Relaxed structures from a DFT study of interstitial H near the interface of pseudomorphic Si0.5Ge0.5 on Si(001)

They can include metastable forms and reference structures, such as a clean host or a free molecule. Learned potentials proposed many of the starting structures, and made any amorphous part.

A periodic cell (Ge60HSi180, charge +1), relaxed in r2SCAN:
241
Lattice="12.174 0 0 0 12.174 0 0 0 33.1968" pbc="T T T"
Ge 7.915 0.599 0.705
Si 11.596 1.822 0.69
Si 3.053 3.027 0.744
Si 6.68 4.269 0.685
Ge 10.351 5.474 0.682
Ge 1.842 6.677 0.733
Si 5.476 7.965 0.706
Ge 9.124 9.164 0.716
Ge 0.635 10.314 0.715
Si 4.276 11.575 0.741
Ge 0.029 0.024 2.122
Si 3.658 1.211 2.122
Ge 7.256 2.456 2.119
Ge 11.001 3.631 2.111
Si 2.42 4.821 2.123
Ge 6.082 6.11 2.067
Ge 9.79 7.318 2.141
Si 1.235 8.502 2.137
Si 4.899 9.764 2.108
Si 8.486 10.964 2.136
Si 1.867 0.617 3.521
Si 5.45 1.795 3.524
Ge 9.131 3.045 3.528
Si 0.631 4.261 3.527
Ge 4.234 5.479 3.508
Ge 7.904 6.731 3.536
Si 11.64 7.883 3.525
Ge 3.063 9.153 3.518
Si 6.688 10.365 3.518
Ge 10.323 11.559 3.515
Si 6.084 0.001 4.904
Ge 1.226 2.43 4.945
Ge 4.865 3.622 4.946
Si 0.026 6.068 4.892
Si 3.65 7.308 4.906
Si 7.289 8.565 4.9
Ge 10.995 9.703 4.91
Si 2.469 11.007 4.909
Ge 9.727 1.214 4.993
Ge 8.5 4.874 4.968
Si 7.852 0.619 6.327
Ge 10.396 5.48 6.347
Ge 1.846 6.663 6.311
Ge 5.476 7.907 6.29
Ge 9.124 9.093 6.322
Ge 0.647 10.421 6.332
Si 4.269 11.6 6.278
Si 11.578 1.818 6.372
Si 3.039 3.058 6.363
Si 6.688 4.223 6.353
Ge 3.658 1.218 7.74
Si 7.264 2.417 7.713
Si 10.992 3.628 7.721
Si 2.464 4.852 7.742
Ge 6.083 6.054 7.748
Ge 1.205 8.525 7.732
Ge 4.853 9.78 7.696
Ge 8.551 10.99 7.718
Si 0.008 0.04 7.778
Si 9.721 7.281 7.752
Si 5.485 1.866 9.138
Ge 9.129 3.018 9.071
Ge 0.629 4.241 9.148
Si 4.247 5.445 9.142
Si 7.922 6.695 9.114
Ge 6.701 10.37 9.141
Si 10.381 11.55 9.132
Si 1.82 0.622 9.151
Ge 11.528 7.905 9.171
Ge 3.036 9.154 9.169
Ge 9.737 1.184 10.538
Si 4.835 3.642 10.524
Ge 8.514 4.872 10.505
Si 0.035 6.078 10.549
Si 10.916 9.754 10.54
Si 2.403 10.999 10.524
Ge 6.108 0.063 10.563
Si 1.265 2.418 10.559
Ge 3.661 7.265 10.567
Ge 7.313 8.499 10.551
Si 3.052 3.049 11.943
Ge 6.668 4.222 11.938
Ge 10.37 5.493 11.928
Si 1.822 6.638 11.95
Si 9.124 9.184 11.942
Ge 0.585 10.367 11.919
Ge 4.215 11.604 11.935
Si 7.935 0.62 11.992
Ge 11.602 1.807 11.953
Si 5.491 7.885 11.951
Si 3.646 1.257 13.334
Si 2.433 4.849 13.344
Ge 9.691 7.341 13.344
Ge 1.216 8.485 13.318
Ge 4.885 9.727 13.319
Si 8.557 10.981 13.338
Si 7.331 2.424 13.358
Ge 10.956 3.655 13.387
Ge 6.058 6.078 13.39
Si 12.156 12.154 13.366
Ge 1.824 0.616 14.72
Si 0.633 4.275 14.736
Ge 6.731 10.379 14.746
Si 10.354 11.558 14.736
Ge 5.479 1.83 14.751
Si 9.099 3.064 14.755
Si 4.214 5.451 14.77
Si 7.906 6.665 14.766
Ge 11.54 7.947 14.779
Ge 3.06 9.076 14.767
Ge 9.721 1.218 16.135
Si 4.86 3.667 16.15
Si 8.514 4.865 16.142
Si 6.079 0.003 16.169
Ge 1.212 2.466 16.163
Ge 0.008 6.069 16.168
Si 3.65 7.249 16.17
Ge 7.312 8.494 16.165
Si 10.941 9.785 16.163
Ge 2.438 10.949 16.172
Si 7.885 0.602 17.538
Si 11.55 1.833 17.548
Si 3.067 3.058 17.54
Si 6.688 4.263 17.506
Si 10.321 5.457 17.534
Si 5.452 7.89 17.537
Si 9.151 9.139 17.543
Si 0.579 10.353 17.544
Si 4.28 11.569 17.546
Si 1.843 6.695 17.559
Si 12.165 0.008 18.9
Si 3.647 1.222 18.891
Si 7.294 2.441 18.885
Si 10.941 3.65 18.907
Si 2.44 4.866 18.913
Si 6.078 6.071 18.889
Si 9.745 7.3 18.891
Si 1.209 8.526 18.897
Si 4.858 9.727 18.891
Si 8.51 10.955 18.895
Si 5.463 1.843 20.245
Si 7.909 6.677 20.236
Si 6.686 10.335 20.248
Si 1.82 0.614 20.255
Si 9.117 3.043 20.263
Si 0.602 4.26 20.259
Si 4.263 5.473 20.27
Si 11.567 7.902 20.262
Si 3.034 9.134 20.259
Si 10.337 11.568 20.252
Si 6.047 -0.001 21.583
Si 9.74 1.213 21.618
Si 1.215 2.436 21.621
Si 4.869 3.652 21.633
Si 8.518 4.87 21.625
Si 0.002 6.083 21.627
Si 3.644 7.303 21.618
Si 7.274 8.492 21.591
Si 10.955 9.744 21.608
Si 2.424 10.961 21.617
Si 7.866 0.653 22.929
Si 9.125 9.062 22.928
Si 11.559 1.841 22.987
Si 3.04 3.048 22.987
Si 6.697 4.263 22.991
Si 10.348 5.479 22.985
Si 1.826 6.69 22.986
Si 5.467 7.9 22.983
Si 0.605 10.336 22.984
Si 4.247 11.569 22.981
Si 8.209 10.849 24.119
Si 0.078 0.029 24.327
Si 3.674 1.23 24.345
Si 1.213 8.515 24.347
Si 4.824 9.724 24.332
Si 7.307 2.441 24.362
Si 10.968 3.663 24.355
Si 2.439 4.872 24.353
Si 6.082 6.084 24.354
Si 9.733 7.293 24.363
H 9.427 11.268 25.044
Si 1.873 0.63 25.729
Si 5.486 1.837 25.717
Si 9.145 3.051 25.709
Si 0.617 4.271 25.718
Si 4.262 5.477 25.717
Si 7.909 6.684 25.716
Si 11.569 7.909 25.709
Si 3.024 9.122 25.717
Si 6.615 10.318 25.738
Si 10.663 11.671 25.953
Si 6.092 0.013 27.076
Si 9.754 1.285 27.148
Si 1.235 2.453 27.084
Si 4.879 3.658 27.083
Si 8.527 4.865 27.085
Si 0.006 6.092 27.086
Si 3.655 7.303 27.076
Si 7.312 8.507 27.08
Si 11.003 9.693 27.145
Si 2.454 10.96 27.078
Si 3.059 3.052 28.448
Si 6.703 4.257 28.447
Si 10.354 5.481 28.445
Si 1.835 6.702 28.447
Si 5.481 7.907 28.439
Si 4.274 11.568 28.446
Si 7.914 0.601 28.454
Si 11.608 1.856 28.482
Si 9.123 9.139 28.456
Si 0.658 10.354 28.476
Si 0.026 0.009 29.822
Si 3.66 1.221 29.805
Si 7.305 2.431 29.813
Si 10.973 3.674 29.83
Si 2.45 4.879 29.809
Si 6.089 6.083 29.804
Si 9.737 7.303 29.807
Si 1.243 8.521 29.825
Si 4.881 9.734 29.796
Si 8.528 10.963 29.822
Si 1.853 0.61 31.187
Si 5.474 1.828 31.177
Si 9.138 3.039 31.168
Si 0.636 4.266 31.177
Si 4.27 5.483 31.18
Si 7.906 6.697 31.168
Si 11.568 7.922 31.157
Si 3.069 9.134 31.177
Si 6.691 10.349 31.166
Si 10.366 11.576 31.165
Si 9.774 1.225 32.531
Si 1.246 2.439 32.546
Si 4.855 3.65 32.547
Si 8.493 4.857 32.515
Si 0.015 6.099 32.505
Si 3.682 7.317 32.538
Si 7.288 8.523 32.525
Si 10.964 9.747 32.511
Si 2.483 10.959 32.543
Si 6.064 12.166 32.526

A periodic cell (Ge60HSi180, charge +1), relaxed in r2SCAN:
241
Lattice="12.174 0 0 0 12.174 0 0 0 33.1968" pbc="T T T"
Ge 7.906 0.604 0.711
Si 11.584 1.827 0.699
Si 6.67 4.274 0.693
Ge 10.342 5.481 0.69
Ge 1.832 6.681 0.738
Si 5.462 7.972 0.708
Ge 9.114 9.17 0.722
Ge 0.625 10.319 0.721
Si 4.264 11.58 0.746
Si 3.04 3.031 0.751
Ge 0.021 0.029 2.129
Si 3.649 1.215 2.128
Ge 7.247 2.461 2.126
Ge 10.991 3.637 2.119
Si 2.411 4.825 2.13
Ge 6.071 6.117 2.071
Ge 9.782 7.325 2.148
Si 1.226 8.506 2.143
Si 4.889 9.77 2.113
Si 8.478 10.969 2.142
Si 1.86 0.621 3.527
Si 5.442 1.798 3.53
Ge 9.123 3.049 3.535
Si 0.623 4.265 3.534
Ge 4.227 5.482 3.514
Ge 7.896 6.736 3.54
Si 11.632 7.887 3.532
Ge 3.055 9.156 3.523
Si 6.679 10.369 3.523
Ge 10.315 11.563 3.521
Si 6.077 0.004 4.909
Si 0.02 6.071 4.899
Si 3.644 7.311 4.912
Si 7.283 8.569 4.906
Ge 10.989 9.708 4.916
Si 2.463 11.01 4.915
Ge 9.721 1.218 4.999
Ge 1.22 2.434 4.951
Ge 4.86 3.625 4.952
Ge 8.493 4.879 4.974
Si 7.848 0.621 6.333
Ge 1.841 6.665 6.318
Ge 5.471 7.908 6.296
Ge 9.119 9.095 6.328
Ge 0.642 10.423 6.339
Si 4.264 11.601 6.284
Si 11.573 1.82 6.378
Si 3.034 3.06 6.369
Si 6.683 4.225 6.359
Ge 10.391 5.482 6.353
Ge 3.655 1.22 7.745
Si 7.261 2.418 7.719
Si 10.989 3.63 7.727
Si 2.461 4.854 7.749
Ge 1.201 8.527 7.738
Ge 4.85 9.781 7.702
Ge 8.548 10.992 7.724
Si 0.006 0.042 7.785
Ge 6.08 6.056 7.754
Si 9.718 7.284 7.759
Si 5.483 1.866 9.143
Ge 9.128 3.018 9.076
Si 4.245 5.446 9.148
Si 7.92 6.696 9.121
Ge 6.699 10.37 9.146
Si 10.379 11.551 9.138
Si 1.819 0.623 9.157
Ge 0.627 4.242 9.155
Ge 11.526 7.905 9.178
Ge 3.034 9.155 9.175
Ge 9.737 1.184 10.544
Si 4.835 3.642 10.53
Ge 8.516 4.872 10.511
Si 10.916 9.755 10.547
Si 2.403 11 10.53
Ge 6.108 0.063 10.568
Si 1.265 2.419 10.565
Si 0.035 6.079 10.556
Ge 3.661 7.266 10.573
Ge 7.313 8.499 10.558
Si 3.053 3.048 11.949
Ge 6.67 4.22 11.943
Ge 10.373 5.491 11.935
Si 9.125 9.183 11.948
Ge 0.586 10.366 11.926
Ge 4.216 11.603 11.94
Si 7.935 0.618 11.997
Ge 11.604 1.805 11.959
Si 1.823 6.638 11.957
Si 5.492 7.884 11.957
Si 3.648 1.256 13.34
Ge 9.694 7.34 13.35
Ge 1.219 8.485 13.325
Ge 4.887 9.727 13.325
Si 8.56 10.979 13.344
Si 7.334 2.421 13.363
Ge 10.961 3.653 13.395
Si 2.437 4.848 13.351
Ge 6.062 6.076 13.394
Si 12.16 12.153 13.374
Ge 1.829 0.615 14.729
Si 0.64 4.269 14.744
Si 10.357 11.556 14.742
Ge 5.483 1.826 14.757
Si 9.103 3.059 14.76
Si 4.221 5.448 14.775
Si 7.91 6.662 14.772
Ge 11.544 7.945 14.785
Ge 3.064 9.076 14.775
Ge 6.734 10.377 14.752
Ge 9.727 1.216 16.142
Si 8.517 4.859 16.145
Si 6.084 0 16.176
Ge 1.222 2.463 16.176
Si 4.864 3.662 16.154
Ge 0.016 6.066 16.171
Si 3.662 7.248 16.172
Ge 7.316 8.492 16.171
Si 10.948 9.783 16.169
Ge 2.445 10.949 16.183
Si 7.891 0.599 17.543
Si 6.692 4.255 17.509
Si 10.327 5.448 17.534
Si 5.459 7.891 17.548
Si 9.157 9.136 17.546
Si 11.556 1.829 17.557
Si 3.08 3.051 17.555
Si 1.858 6.686 17.555
Si 0.584 10.353 17.552
Si 4.289 11.568 17.559
Si 12.172 0.007 18.914
Si 3.664 1.217 18.912
Si 7.297 2.434 18.893
Si 10.947 3.647 18.916
Si 2.45 4.864 18.919
Si 6.079 6.062 18.889
Si 9.753 7.292 18.885
Si 1.236 8.519 18.888
Si 4.87 9.729 18.908
Si 8.519 10.953 18.9
Si 7.918 6.657 20.227
Si 11.596 7.871 20.235
Si 1.829 0.611 20.268
Si 5.483 1.832 20.273
Si 9.12 3.032 20.267
Si 0.613 4.251 20.264
Si 4.269 5.473 20.281
Si 3.043 9.135 20.272
Si 6.701 10.347 20.263
Si 10.335 11.57 20.264
Si 9.746 1.217 21.64
Si 1.222 2.433 21.632
Si 4.871 3.651 21.644
Si 8.521 4.859 21.629
Si 0.017 6.072 21.633
Si 3.654 7.307 21.632
Si 7.26 8.473 21.576
Si 11.022 9.728 21.568
Si 2.433 10.961 21.633
Si 6.075 12.169 21.632
Si 9.237 8.818 22.766
Si 7.882 0.69 22.979
Si 11.572 1.826 22.996
Si 3.041 3.049 23
Si 6.688 4.288 22.998
Si 10.365 5.434 22.982
Si 1.834 6.693 22.998
Si 5.473 7.915 23.008
Si 0.615 10.342 23.005
Si 4.251 11.58 22.999
H 8.829 10.054 23.672
Si 0.003 0.005 24.354
Si 3.646 1.229 24.364
Si 7.288 2.485 24.381
Si 10.966 3.636 24.371
Si 2.436 4.872 24.364
Si 6.077 6.097 24.369
Si 9.768 7.227 24.389
Si 1.226 8.518 24.359
Si 4.861 9.754 24.351
Si 8.416 11.272 24.601
Si 1.823 0.619 25.726
Si 5.465 1.844 25.731
Si 9.132 3.06 25.734
Si 0.611 4.272 25.729
Si 4.255 5.484 25.731
Si 7.901 6.7 25.729
Si 11.579 7.924 25.729
Si 3.044 9.138 25.725
Si 6.628 10.358 25.788
Si 10.394 11.615 25.791
Si 6.058 0.038 27.124
Si 9.74 1.263 27.134
Si 1.217 2.448 27.09
Si 4.866 3.664 27.097
Si 8.521 4.881 27.1
Si 0 6.096 27.097
Si 3.648 7.312 27.086
Si 7.31 8.525 27.102
Si 10.949 9.738 27.104
Si 2.431 10.966 27.083
Si 5.471 7.914 28.448
Si 0.612 10.361 28.449
Si 7.904 0.622 28.468
Si 11.58 1.853 28.474
Si 3.041 3.057 28.456
Si 6.693 4.266 28.458
Si 10.347 5.491 28.459
Si 1.826 6.711 28.455
Si 9.124 9.143 28.469
Si 4.236 11.579 28.469
Si 0.009 0.012 29.817
Si 3.639 1.234 29.824
Si 7.295 2.444 29.83
Si 10.96 3.672 29.83
Si 2.437 4.885 29.816
Si 6.079 6.091 29.815
Si 9.73 7.311 29.821
Si 1.216 8.54 29.814
Si 4.866 9.742 29.804
Si 8.515 10.972 29.825
Si 1.829 0.615 31.194
Si 5.461 1.837 31.188
Si 9.13 3.049 31.179
Si 0.621 4.27 31.181
Si 4.258 5.488 31.187
Si 7.896 6.704 31.177
Si 11.56 7.929 31.166
Si 3.047 9.141 31.174
Si 6.68 10.357 31.171
Si 10.354 11.583 31.169
Si 6.053 -0.001 32.533
Si 9.764 1.23 32.538
Si 8.484 4.865 32.526
Si 0.005 6.104 32.51
Si 3.666 7.326 32.539
Si 7.276 8.531 32.531
Si 10.954 9.755 32.517
Si 2.47 10.965 32.547
Si 1.23 2.445 32.553
Si 4.843 3.658 32.557

A periodic cell (Ge60HSi180, net moment 1 μB), relaxed in r2SCAN:
241
Lattice="12.174 0 0 0 12.174 0 0 0 33.1968" pbc="T T T"
Ge 7.9 0.598 0.707
Si 11.578 1.822 0.694
Si 3.035 3.025 0.747
Si 6.666 4.268 0.688
Ge 10.336 5.474 0.683
Ge 1.824 6.673 0.732
Si 5.456 7.966 0.704
Ge 9.108 9.165 0.717
Ge 0.617 10.313 0.717
Si 4.256 11.571 0.744
Ge 0.018 0.024 2.125
Si 3.646 1.21 2.125
Ge 7.244 2.456 2.121
Ge 10.988 3.633 2.115
Si 2.408 4.82 2.126
Ge 6.069 6.112 2.067
Ge 9.779 7.32 2.141
Si 1.221 8.5 2.138
Si 4.885 9.763 2.111
Si 8.474 10.964 2.139
Si 1.857 0.617 3.524
Si 5.44 1.795 3.527
Ge 9.12 3.046 3.531
Si 0.62 4.261 3.531
Ge 4.225 5.479 3.51
Ge 7.894 6.733 3.536
Si 11.629 7.883 3.528
Ge 3.05 9.151 3.52
Si 6.676 10.365 3.52
Ge 10.312 11.56 3.518
Si 6.078 0.002 4.906
Ge 1.221 2.431 4.948
Ge 4.86 3.623 4.949
Si 0.02 6.069 4.896
Si 3.644 7.309 4.909
Si 7.283 8.567 4.903
Ge 10.989 9.706 4.913
Si 2.463 11.007 4.912
Ge 9.722 1.216 4.996
Ge 8.494 4.877 4.97
Si 7.849 0.62 6.33
Ge 1.842 6.664 6.316
Ge 5.472 7.908 6.293
Ge 9.12 9.094 6.325
Ge 0.643 10.422 6.337
Si 4.264 11.601 6.28
Si 11.574 1.819 6.375
Si 3.035 3.059 6.366
Si 6.684 4.224 6.356
Ge 10.392 5.481 6.35
Ge 3.658 1.22 7.743
Si 7.265 2.419 7.716
Si 10.993 3.63 7.724
Si 2.464 4.854 7.747
Ge 1.205 8.528 7.737
Ge 4.854 9.783 7.699
Ge 8.552 10.992 7.722
Si 0.009 0.043 7.783
Ge 6.084 6.057 7.752
Si 9.722 7.284 7.756
Si 5.487 1.868 9.141
Ge 9.133 3.018 9.074
Si 4.249 5.448 9.146
Si 7.925 6.697 9.119
Ge 6.703 10.372 9.145
Si 10.383 11.552 9.137
Si 1.822 0.625 9.156
Ge 0.631 4.243 9.153
Ge 11.53 7.907 9.176
Ge 3.039 9.159 9.173
Ge 9.743 1.187 10.545
Si 4.841 3.646 10.528
Ge 8.524 4.874 10.508
Si 10.923 9.758 10.547
Si 2.409 11.004 10.53
Ge 6.114 0.067 10.567
Si 1.271 2.422 10.565
Si 0.041 6.082 10.554
Ge 3.669 7.272 10.57
Ge 7.321 8.502 10.556
Si 3.06 3.054 11.948
Ge 6.679 4.222 11.94
Ge 10.379 5.495 11.934
Si 9.132 9.187 11.948
Ge 0.594 10.37 11.927
Ge 4.224 11.609 11.941
Si 7.941 0.623 11.999
Ge 11.61 1.811 11.96
Si 1.832 6.646 11.951
Si 5.501 7.888 11.955
Si 3.66 1.264 13.341
Si 2.449 4.859 13.344
Ge 1.23 8.49 13.326
Ge 4.899 9.732 13.324
Si 8.568 10.984 13.345
Si 7.342 2.427 13.365
Ge 10.968 3.659 13.397
Ge 6.077 6.08 13.389
Ge 9.704 7.345 13.351
Si 12.168 12.159 13.375
Ge 1.84 0.623 14.726
Si 0.651 4.289 14.735
Si 10.366 11.564 14.743
Ge 5.493 1.835 14.765
Si 9.109 3.068 14.765
Si 4.237 5.453 14.767
Si 7.921 6.668 14.774
Ge 11.554 7.952 14.786
Ge 3.078 9.081 14.773
Ge 6.743 10.383 14.755
Ge 9.736 1.224 16.144
Si 6.096 0.007 16.182
Ge 1.241 2.486 16.158
Si 4.878 3.677 16.162
Si 8.527 4.87 16.153
Ge 0.024 6.075 16.175
Si 3.686 7.249 16.163
Ge 7.328 8.498 16.175
Si 10.958 9.792 16.168
Ge 2.459 10.956 16.178
Si 11.577 1.862 17.534
Si 6.704 4.274 17.526
Si 10.333 5.464 17.546
Si 1.883 6.689 17.54
Si 9.168 9.147 17.55
Si 0.598 10.362 17.545
Si 7.901 0.605 17.553
Si 3.089 3.062 17.554
Si 5.473 7.895 17.552
Si 4.299 11.572 17.563
Si 0.03 0.044 18.877
Si 3.677 1.228 18.911
Si 7.307 2.445 18.899
Si 10.952 3.657 18.919
Si 2.455 4.872 18.921
Si 6.097 6.083 18.915
Si 9.751 7.309 18.9
Si 1.26 8.521 18.869
Si 4.885 9.732 18.91
Si 8.527 10.954 18.911
Si 11.627 7.869 20.208
Si 10.371 11.635 20.212
Si 1.843 0.626 20.266
Si 5.493 1.837 20.277
Si 9.127 3.044 20.276
Si 0.613 4.266 20.271
Si 4.272 5.479 20.286
Si 7.926 6.696 20.273
Si 3.052 9.139 20.27
Si 6.707 10.348 20.28
Si 11.291 9.848 21.375
Si 6.107 0.008 21.634
Si 9.746 1.223 21.646
Si 1.223 2.442 21.633
Si 4.872 3.653 21.647
Si 8.511 4.867 21.639
Si 12.168 6.082 21.644
Si 3.621 7.299 21.634
Si 7.224 8.491 21.634
Si 2.484 10.982 21.627
H 10.046 9.433 22.324
Si 7.919 0.61 23.001
Si 11.571 1.836 22.998
Si 3.041 3.047 23.002
Si 6.691 4.26 23.01
Si 10.333 5.475 22.997
Si 1.809 6.69 23.002
Si 5.428 7.897 23.012
Si 0.687 10.38 23.002
Si 4.291 11.581 23.002
Si 8.788 9.019 23.265
Si 12.162 0.006 24.359
Si 3.647 1.221 24.363
Si 7.299 2.432 24.368
Si 10.948 3.654 24.366
Si 2.424 4.869 24.366
Si 6.071 6.08 24.372
Si 9.71 7.239 24.432
Si 1.202 8.519 24.358
Si 4.856 9.742 24.365
Si 8.46 10.994 24.434
Si 1.816 0.613 25.721
Si 5.468 1.827 25.729
Si 9.123 3.039 25.73
Si 0.598 4.266 25.727
Si 4.246 5.473 25.731
Si 11.554 7.921 25.731
Si 3.026 9.134 25.722
Si 10.342 11.561 25.732
Si 7.878 6.661 25.769
Si 6.646 10.355 25.768
Si 6.049 0.01 27.116
Si 9.728 1.214 27.093
Si 1.206 2.439 27.085
Si 4.859 3.648 27.093
Si 8.499 4.84 27.12
Si 12.162 6.091 27.091
Si 3.636 7.306 27.083
Si 7.287 8.517 27.101
Si 10.94 9.739 27.098
Si 2.418 10.961 27.083
Si 11.558 1.828 28.45
Si 0.599 10.354 28.447
Si 7.894 0.607 28.453
Si 3.031 3.045 28.45
Si 6.675 4.241 28.473
Si 10.335 5.476 28.454
Si 1.814 6.702 28.451
Si 5.458 7.906 28.451
Si 9.111 9.13 28.458
Si 4.228 11.572 28.464
Si -0.001 0.005 29.812
Si 3.628 1.222 29.821
Si 7.284 2.418 29.83
Si 10.951 3.651 29.814
Si 2.429 4.875 29.809
Si 6.067 6.08 29.814
Si 9.72 7.301 29.813
Si 1.207 8.533 29.809
Si 4.852 9.736 29.803
Si 8.506 10.961 29.816
Si 1.818 0.609 31.191
Si 5.451 1.822 31.187
Si 9.121 3.037 31.17
Si 0.611 4.256 31.17
Si 4.248 5.479 31.185
Si 7.888 6.695 31.171
Si 11.551 7.92 31.159
Si 3.036 9.134 31.173
Si 6.672 10.349 31.165
Si 10.344 11.574 31.162
Si 9.758 1.222 32.533
Si 8.479 4.856 32.518
Si 12.172 6.093 32.5
Si 3.658 7.319 32.536
Si 7.269 8.524 32.525
Si 10.946 9.748 32.511
Si 2.461 10.959 32.544
Si 6.045 12.161 32.533
Si 1.224 2.439 32.55
Si 4.838 3.647 32.552
